Relaxed structures from a DFT study of one Ru atom on free-standing pristine monolayer 1H-WSe2, at 4% biaxial tension

They can include metastable forms and reference structures, such as a clean host or a free molecule. Learned potentials proposed many of the starting structures, and made any amorphous part.

A slab (RuSe54W27), relaxed in r2SCAN+rVV10:
82
Lattice="15.4402 8.9144 0 -15.4402 8.9144 0 0 0 17" pbc="T T F"
Se -6.862 3.966 6.293
Se -3.437 3.965 6.309
Se 3.435 3.964 6.309
Se 6.861 3.965 6.293
Se -12.017 6.937 6.304
Se -8.586 6.938 6.292
Se -5.151 6.931 6.293
Se -1.718 6.925 6.304
Se 1.716 6.926 6.302
Se 5.149 6.932 6.291
Se 8.585 6.938 6.292
Se 12.015 6.935 6.303
Se -10.301 9.91 6.304
Se -6.864 9.904 6.284
Se -3.432 9.904 6.283
Se -0.001 9.896 6.29
Se 3.43 9.906 6.282
Se 6.862 9.905 6.282
Se 10.3 9.91 6.304
Se -5.149 12.876 6.283
Se -1.714 12.874 6.292
Se 1.711 12.875 6.292
Se 5.147 12.877 6.283
Se -0.001 15.841 6.308
Se -1.683 1.01 6.395
Se 1.679 1.01 6.397
Se -0.002 3.923 6.394
W -3.463 2.012 7.947
W 3.46 2.011 7.947
W -8.582 4.953 7.909
W -5.153 4.956 7.926
W -1.758 4.964 7.947
W 1.756 4.965 7.944
W 5.152 4.957 7.924
W 8.58 4.953 7.909
W -10.295 7.925 7.923
W -6.866 7.927 7.91
W -3.438 7.933 7.911
W 0 7.923 7.921
W 3.436 7.934 7.909
W 6.864 7.928 7.908
W 10.293 7.924 7.922
W -8.569 10.896 7.912
W -5.148 10.895 7.904
W -1.718 10.891 7.909
W 1.716 10.891 7.907
W 5.146 10.895 7.903
W 8.567 10.896 7.911
W -3.438 13.856 7.911
W -0.002 13.859 7.924
W 3.435 13.857 7.911
W -1.707 16.795 7.946
W 1.704 16.796 7.946
W -0.001 1.982 8.061
Se -8.576 6.932 9.534
Se -5.155 6.944 9.536
Se 5.153 6.946 9.534
Se 8.574 6.933 9.533
Se -1.734 6.963 9.545
Se 1.734 6.963 9.544
Se -10.261 9.906 9.547
Se -6.856 9.906 9.531
Se -3.437 9.911 9.53
Se -0.001 9.908 9.532
Se 3.435 9.911 9.529
Se 6.854 9.906 9.53
Se 10.259 9.906 9.546
Se -8.566 12.878 9.535
Se -5.151 12.869 9.53
Se -1.723 12.863 9.534
Se 1.72 12.864 9.534
Se 5.149 12.869 9.53
Se 8.564 12.877 9.535
Se -3.448 15.816 9.546
Se 3.446 15.818 9.546
Se -3.457 3.976 9.573
Se 3.455 3.978 9.57
Se -0.002 15.817 9.571
Se 0 4.137 9.652
Se -13.577 9.818 9.655
Se 13.573 9.816 9.652
Ru -0.004 1.983 10.718

A slab (RuSe54W27), relaxed in r2SCAN+rVV10:
82
Lattice="15.4402 8.9144 0 -15.4402 8.9144 0 0 0 17" pbc="T T F"
Se -0.001 3.998 6.033
Se -11.98 6.915 6.039
Se 11.978 6.915 6.039
Se -13.703 9.914 6.033
Se 13.7 9.914 6.033
Se -0.001 15.822 6.034
Se -6.862 3.96 6.08
Se -3.439 3.963 6.071
Se 3.437 3.963 6.071
Se 6.86 3.96 6.08
Se -8.572 6.931 6.076
Se -5.148 6.934 6.08
Se -1.719 6.941 6.073
Se 1.717 6.941 6.073
Se 5.145 6.934 6.08
Se 8.57 6.931 6.076
Se -10.29 9.909 6.073
Se -6.863 9.903 6.08
Se -3.434 9.905 6.079
Se -0.001 9.907 6.078
Se 3.432 9.905 6.079
Se 6.861 9.903 6.08
Se 10.288 9.909 6.073
Se -5.154 12.87 6.075
Se -1.714 12.869 6.072
Se 1.712 12.869 6.072
Se 5.151 12.87 6.075
W -0.001 2.004 7.616
W -1.734 16.825 7.624
W 1.732 16.825 7.625
W -3.434 1.984 7.692
W 3.432 1.983 7.692
W -8.577 4.951 7.699
W -5.146 4.953 7.7
W -1.713 4.953 7.684
W 1.711 4.953 7.684
W 5.144 4.953 7.7
W 8.575 4.951 7.699
W -10.296 7.92 7.688
W -6.862 7.923 7.701
W -3.433 7.924 7.7
W -0.001 7.925 7.696
W 3.43 7.924 7.7
W 6.86 7.923 7.701
W 10.294 7.92 7.688
W -8.579 10.893 7.7
W -5.149 10.894 7.701
W -1.718 10.895 7.699
W 1.716 10.895 7.699
W 5.147 10.894 7.701
W 8.577 10.893 7.7
W -3.434 13.868 7.687
W -0.001 13.864 7.693
W 3.432 13.868 7.687
Se -1.633 0.945 9.279
Se 1.631 0.945 9.279
Se -0.001 3.942 9.292
Se -6.862 3.961 9.321
Se -3.423 3.958 9.313
Se 3.42 3.958 9.313
Se 6.859 3.961 9.321
Se -8.584 6.933 9.317
Se -5.146 6.932 9.323
Se -1.714 6.927 9.315
Se 1.712 6.927 9.315
Se 5.144 6.932 9.323
Se 8.582 6.934 9.317
Se 12.024 6.941 9.296
Se -10.303 9.9 9.314
Se -6.864 9.904 9.323
Se -3.432 9.905 9.323
Se -0.001 9.905 9.32
Se 3.43 9.905 9.322
Se 6.862 9.904 9.323
Se 10.301 9.9 9.314
Se -5.144 12.88 9.317
Se -1.717 12.884 9.314
Se 1.715 12.884 9.314
Se 5.142 12.88 9.317
Se -0.001 15.931 9.284
Se 3.414 15.855 9.296
Ru -0.004 0.063 10.967

A slab (RuSe54W27), relaxed in r2SCAN+rVV10:
82
Lattice="15.4402 8.9144 0 -15.4402 8.9144 0 0 0 17" pbc="T T F"
Se -1.722 1.018 6.307
Se -6.871 3.99 6.291
Se -3.436 3.984 6.292
Se -0.002 3.979 6.303
Se 3.431 3.979 6.303
Se 6.865 3.984 6.292
Se 1.714 6.949 6.291
Se -8.585 6.962 6.303
Se -5.147 6.957 6.283
Se -1.716 6.958 6.283
Se 5.145 6.958 6.283
Se 8.577 6.957 6.283
Se 12.013 6.962 6.303
Se -10.289 9.932 6.308
Se -6.864 9.933 6.292
Se -3.433 9.929 6.283
Se 0.002 9.927 6.292
Se 3.427 9.927 6.292
Se 6.862 9.929 6.283
Se 10.292 9.933 6.292
Se -5.141 12.905 6.291
Se -1.71 12.903 6.303
Se 1.715 12.894 6.307
Se 5.139 12.903 6.303
Se -12.044 6.977 6.393
Se -13.726 9.889 6.393
Se 0.032 15.892 6.393
W -3.438 2.009 7.925
W -0.043 2.017 7.944
W 3.472 2.017 7.945
W -8.579 4.977 7.922
W -5.151 4.979 7.909
W -1.723 4.986 7.911
W 1.714 4.976 7.922
W 5.152 4.986 7.911
W 8.579 4.979 7.909
W -6.852 7.949 7.911
W -3.432 7.948 7.904
W -0.002 7.944 7.909
W 3.431 7.944 7.909
W 6.861 7.948 7.904
W 10.281 7.949 7.911
W -10.263 7.978 7.945
W 13.692 7.979 7.944
W -8.573 10.923 7.925
W -5.144 10.92 7.909
W -1.722 10.91 7.911
W 1.715 10.912 7.925
W 5.151 10.909 7.911
W 8.573 10.92 7.909
W 0.01 13.849 7.944
W 3.419 13.849 7.944
W -3.432 13.891 7.922
W -13.726 7.947 8.06
Se -6.861 3.985 9.534
Se -3.44 3.997 9.535
Se -0.02 4.015 9.545
Se 3.448 4.015 9.545
Se 6.869 3.997 9.535
Se -8.545 6.959 9.545
Se -5.14 6.958 9.53
Se -1.721 6.964 9.53
Se 1.714 6.96 9.533
Se 5.15 6.963 9.53
Se 8.569 6.958 9.53
Se 11.974 6.959 9.545
Se -6.85 9.93 9.535
Se -3.435 9.922 9.53
Se -0.007 9.917 9.535
Se 3.436 9.917 9.535
Se 6.864 9.922 9.53
Se 10.279 9.93 9.535
Se -5.15 12.899 9.534
Se -1.732 12.87 9.545
Se 5.161 12.87 9.545
Se -1.742 1.03 9.571
Se -11.86 6.87 9.65
Se -10.269 9.944 9.571
Se 1.714 12.871 9.57
Se -0.151 15.786 9.649
Se 1.714 1.189 9.651
Ru -13.725 7.949 10.717

A slab (RuSe54W27, net moment 2 μB), relaxed in r2SCAN+rVV10:
82
Lattice="15.4402 8.9144 0 -15.4402 8.9144 0 0 0 17" pbc="T T F"
Se 11.797 6.812 6.603
Se 3.403 3.918 6.85
Se 6.825 3.941 6.794
Se -6.867 3.963 6.775
Se -3.433 4.005 6.821
Se -8.584 6.938 6.794
Se -1.716 6.946 6.787
Se 1.716 6.927 6.794
Se 5.13 6.902 6.777
Se 8.524 6.922 6.769
Se -5.155 6.961 6.761
Se -10.347 9.903 6.85
Se -6.899 9.907 6.776
Se -3.443 9.911 6.766
Se -0.002 9.901 6.775
Se 3.45 9.885 6.761
Se 6.861 9.892 6.766
Se 10.298 9.938 6.799
Se -5.184 12.837 6.769
Se -1.685 12.864 6.798
Se 1.752 12.854 6.821
Se 5.157 12.871 6.788
Se 0.001 3.972 6.862
Se -12.001 6.93 6.862
Se -1.733 1.073 6.97
Se 0.063 15.792 6.97
Se 1.631 0.943 7.06
W 13.489 7.789 8.255
W -8.566 4.945 8.405
W 5.133 4.946 8.429
W 8.55 4.937 8.392
W -5.176 5.005 8.398
W -6.86 7.936 8.397
W -3.443 7.946 8.393
W -0.001 7.939 8.405
W 3.442 7.92 8.397
W 6.833 7.914 8.394
W 10.251 7.915 8.373
W 1.746 10.845 8.397
W -8.591 10.887 8.429
W -5.17 10.876 8.393
W -1.728 10.884 8.399
W 5.159 10.875 8.393
W 8.561 10.891 8.399
W -3.46 13.835 8.372
W 3.43 1.981 8.524
W -3.506 2.083 8.493
W -1.709 5.014 8.451
W 1.719 4.986 8.457
W -10.263 7.911 8.457
W 0.051 13.751 8.492
W 3.487 13.843 8.451
W -0.042 2.179 8.673
W 1.865 16.704 8.673
Ru 14.804 8.548 9.834
Se 6.86 3.961 10.039
Se -8.524 6.917 10.039
Se 5.142 6.934 10.032
Se 8.547 6.924 10.004
Se 11.927 6.886 9.988
Se -5.156 6.973 10.021
Se -1.731 7.003 10.039
Se 1.728 6.989 10.039
Se -6.865 9.901 10.032
Se -3.449 9.909 10.019
Se -0.003 9.905 10.021
Se 3.46 9.878 10.021
Se 6.857 9.889 10.02
Se 10.24 9.89 10.035
Se -1.755 12.838 10.035
Se 5.199 12.829 10.039
Se -5.171 12.855 10.004
Se 8.576 12.875 10.022
Se 3.442 3.997 10.092
Se -3.502 4.11 10.06
Se -10.258 9.898 10.092
Se 1.808 12.742 10.06
Se 1.754 1.014 10.222
Se 0.025 4.189 10.166
Se -11.801 6.842 10.166
Se -1.84 1.601 10.397
Se 0.465 15.435 10.397

A slab (RuSe54W27), relaxed in r2SCAN+rVV10:
82
Lattice="15.4402 8.9144 0 -15.4402 8.9144 0 0 0 17" pbc="T T F"
Se -0.001 4.21 6.778
Se -11.793 6.807 6.773
Se 11.793 6.809 6.775
Se -1.75 1.01 6.919
Se -6.822 3.938 6.879
Se 6.82 3.938 6.879
Se -3.414 3.989 6.881
Se 3.41 3.989 6.882
Se -8.5 6.897 6.871
Se -5.122 6.937 6.87
Se 5.12 6.937 6.871
Se 8.499 6.898 6.873
Se -1.725 7.018 6.873
Se 1.722 7.019 6.873
Se -13.69 9.922 6.917
Se -10.281 9.875 6.881
Se -6.873 9.88 6.87
Se -3.449 9.925 6.87
Se 3.446 9.925 6.87
Se 6.871 9.88 6.87
Se 10.279 9.875 6.882
Se -0.002 9.952 6.879
Se -5.217 12.827 6.873
Se 5.215 12.826 6.873
Se -1.749 12.878 6.88
Se 1.746 12.878 6.879
Se 0.001 15.807 6.918
Ru -0.001 0.001 8.5
W -3.482 2.01 8.501
W 3.478 2.01 8.5
W 0 2.454 8.505
W -8.524 4.921 8.499
W 8.522 4.921 8.5
W -5.119 4.965 8.5
W 5.117 4.965 8.5
W -1.692 5.053 8.501
W 1.687 5.055 8.501
W -13.316 7.689 8.496
W 13.315 7.688 8.5
W -10.22 7.849 8.498
W -6.826 7.91 8.499
W 6.823 7.91 8.5
W 10.219 7.851 8.5
W -3.44 7.964 8.499
W -0.001 7.987 8.5
W 3.437 7.964 8.5
W -8.582 10.864 8.499
W -5.179 10.868 8.499
W -1.743 10.913 8.499
W 1.74 10.914 8.499
W 5.177 10.869 8.499
W 8.579 10.864 8.5
W -3.531 13.839 8.5
W 0 13.809 8.499
W 3.528 13.838 8.498
Se -1.75 1.014 10.082
Se 1.748 1.012 10.083
Se -6.823 3.938 10.12
Se 6.82 3.938 10.12
Se -3.415 3.989 10.12
Se 3.411 3.989 10.119
Se -8.501 6.897 10.126
Se -5.122 6.937 10.128
Se 5.12 6.937 10.129
Se 8.499 6.898 10.126
Se -1.726 7.019 10.127
Se 1.723 7.02 10.128
Se -10.28 9.874 10.117
Se -6.874 9.88 10.128
Se -3.449 9.925 10.129
Se 3.446 9.926 10.128
Se 6.871 9.88 10.129
Se 10.278 9.875 10.119
Se -0.001 9.952 10.119
Se -5.217 12.827 10.126
Se 5.215 12.827 10.125
Se -1.749 12.879 10.118
Se 1.747 12.879 10.118
Se -0.001 15.809 10.08
Se -0.001 4.214 10.227
Se -11.796 6.809 10.222
Se 11.793 6.809 10.225

A slab (RuSe54W27, net moment 2 μB), relaxed in r2SCAN+rVV10:
82
Lattice="15.4402 8.9144 0 -15.4402 8.9144 0 0 0 17" pbc="T T F"
Se -3.615 15.677 6.625
Se 6.833 3.945 6.741
Se 0.021 4.145 6.74
Se -11.959 6.903 6.704
Se -5.16 6.919 6.741
Se 5.169 6.946 6.74
Se 1.756 7.003 6.737
Se -6.911 9.862 6.726
Se -3.463 9.875 6.713
Se 0.021 9.908 6.724
Se 3.482 9.923 6.736
Se -5.236 12.78 6.704
Se -1.741 12.8 6.734
Se 1.741 12.838 6.739
Se -3.396 3.971 6.842
Se 3.442 3.986 6.767
Se -8.584 6.908 6.752
Se 8.566 6.924 6.777
Se -1.719 6.977 6.756
Se -10.32 9.9 6.76
Se 6.916 9.903 6.767
Se 8.607 12.845 6.786
Se 5.17 12.867 6.758
Se 0.06 15.713 6.827
Se 1.697 1.075 6.881
Se 10.404 9.906 6.863
Se -1.626 0.954 7.188
W -5.195 10.836 8.343
W -1.738 10.836 8.341
W -3.546 13.734 8.342
W 3.461 2.021 8.402
W -5.145 4.987 8.401
W 5.155 4.976 8.374
W -1.681 5.057 8.425
W 1.748 5.065 8.386
W -13.571 7.844 8.404
W 10.307 7.845 8.41
W -10.299 7.904 8.379
W -6.876 7.905 8.363
W -3.459 7.94 8.36
W 6.856 7.924 8.383
W 0.021 7.968 8.361
W 3.475 7.963 8.362
W -8.596 10.874 8.367
W 1.749 10.88 8.359
W 5.186 10.892 8.377
W 8.615 10.864 8.419
W 0.009 13.737 8.377
W -6.891 13.814 8.362
W 3.442 13.857 8.376
W 6.875 13.853 8.383
W -1.959 16.281 8.388
W 0.048 2.42 8.543
W -3.442 2.096 8.576
Ru 15.129 8.86 9.079
Se -6.855 3.957 10.015
Se 3.458 4.019 10.007
Se -8.575 6.921 9.996
Se 5.154 6.947 10.003
Se 8.544 6.887 9.995
Se -5.166 6.965 10.003
Se -1.72 7.044 10.003
Se 1.763 7.04 9.994
Se -10.286 9.896 10.005
Se -6.893 9.871 9.985
Se -3.465 9.892 9.976
Se 0.009 9.918 9.979
Se 3.468 9.92 9.993
Se 6.879 9.894 10.019
Se -5.225 12.769 9.988
Se -1.781 12.769 9.96
Se 1.74 12.822 9.998
Se -8.594 12.857 9.991
Se 5.161 12.865 9.997
Se 3.487 15.798 10.049
Se 1.754 1.115 10.105
Se -3.447 4.13 10.083
Se 0.078 4.303 10.138
Se 10.306 9.863 10.077
Se -3.609 15.615 10.092
Se -0.196 15.553 10.191
Se -1.667 1.558 10.375

A slab (RuSe54W27, net moment 2 μB), relaxed in r2SCAN+rVV10:
82
Lattice="15.4402 8.9144 0 -15.4402 8.9144 0 0 0 17" pbc="T T F"
Se -13.64 9.952 6.64
Se -1.766 1.337 6.661
Se -0.016 4.251 6.69
Se 0.272 15.634 6.663
Se 3.671 15.69 6.691
Se -3.471 4.049 6.827
Se 3.439 3.998 6.798
Se -8.512 6.909 6.834
Se -5.149 6.968 6.838
Se -1.749 7.039 6.825
Se 1.728 7.004 6.834
Se -10.259 9.894 6.798
Se -0.012 9.929 6.847
Se 3.46 9.887 6.837
Se 1.77 12.799 6.827
Se 5.22 12.796 6.826
Se 8.592 12.854 6.847
Se 6.857 3.959 6.868
Se 5.148 6.925 6.851
Se 8.567 6.917 6.908
Se -6.87 9.91 6.851
Se -3.461 9.938 6.861
Se 6.875 9.863 6.861
Se 10.258 9.866 6.874
Se -5.168 12.875 6.907
Se -1.768 12.866 6.874
Se 11.955 6.901 6.963
Ru 15.264 8.816 7.945
W -0.104 2.384 8.308
W 2.011 16.552 8.309
W 3.437 1.986 8.357
W -3.51 2.052 8.434
W 1.7 5.002 8.421
W -1.718 5.066 8.429
W -10.259 7.885 8.421
W 0.021 13.764 8.434
W 3.526 13.809 8.429
W 5.118 4.947 8.468
W 8.545 4.934 8.519
W -5.163 4.998 8.462
W -6.846 7.932 8.47
W 3.446 7.935 8.47
W 6.835 7.901 8.499
W -3.455 7.964 8.475
W -0.014 7.964 8.46
W -8.597 10.874 8.468
W -5.182 10.883 8.499
W -1.734 10.897 8.488
W 1.746 10.859 8.462
W 5.169 10.855 8.475
W 8.569 10.878 8.488
W 6.889 13.836 8.461
W 10.248 7.906 8.565
W -3.471 13.835 8.565
W -1.998 16.672 8.746
Se 1.559 0.901 9.772
Se -1.782 1.125 10.02
Se 3.38 3.917 10.039
Se -10.359 9.884 10.039
Se 0.088 15.724 10.021
Se 6.81 3.932 10.106
Se -6.851 3.964 10.094
Se -3.441 4.025 10.058
Se -0.023 4.123 10.094
Se -8.558 6.921 10.069
Se 5.115 6.908 10.109
Se 8.504 6.911 10.149
Se -5.152 6.954 10.103
Se -1.733 6.996 10.088
Se 1.714 6.958 10.069
Se -6.901 9.89 10.109
Se -3.451 9.916 10.115
Se 0.007 9.914 10.094
Se 3.446 9.891 10.104
Se 6.861 9.883 10.115
Se 10.279 9.941 10.122
Se -5.204 12.823 10.149
Se -1.692 12.846 10.122
Se 1.764 12.837 10.059
Se 5.191 12.831 10.088
Se 3.558 15.749 10.094
Se 11.778 6.799 10.36
